Relaxed point defects in Sr6Zn7Mg16 (Fm-3m)

Each is one defect in a periodic cell, named by the atoms that it adds and removes. Nearby atoms may have rearranged, and its site needn't be the most stable one. Unless it was free, the lattice is the bulk crystal's, which may come from another functional.

One interstitial H atom (HMg16Sr6Zn7), relaxed in r2SCAN with the lattice free:
30
Lattice="7.0584 0 -7.0584 -7.0584 -7.0584 0 0 7.0584 -7.0584" pbc="T T T"
Mg 2.452 2.457 -11.661
Mg 4.598 4.602 -11.661
Sr -0.004 0 -11.268
Zn 3.525 0 -10.588
Zn 7.054 3.53 -10.588
Mg 4.598 2.457 -9.516
Mg 2.452 4.602 -9.516
Mg -1.689 -1.684 -8.744
Mg 1.681 -1.684 -8.744
Mg -1.689 1.685 -8.744
Mg 1.681 1.685 -8.744
Sr -0.004 -4.209 -7.059
Zn 3.525 -3.529 -7.059
Sr -4.213 0 -7.059
Zn -0.004 0 -7.059
Sr 4.205 0 -7.059
H 7.054 0 -7.059
Zn 3.525 3.53 -7.059
Sr -0.004 4.209 -7.059
Mg -1.689 -1.684 -5.374
Mg 1.681 -1.684 -5.374
Mg -1.689 1.685 -5.374
Mg 1.681 1.685 -5.374
Mg -2.461 -4.601 -4.603
Mg -4.606 -2.456 -4.603
Zn -0.004 -3.529 -3.53
Zn 3.525 0 -3.53
Sr -0.004 0 -2.85
Mg -4.606 -4.601 -2.457
Mg -2.461 -2.456 -2.457
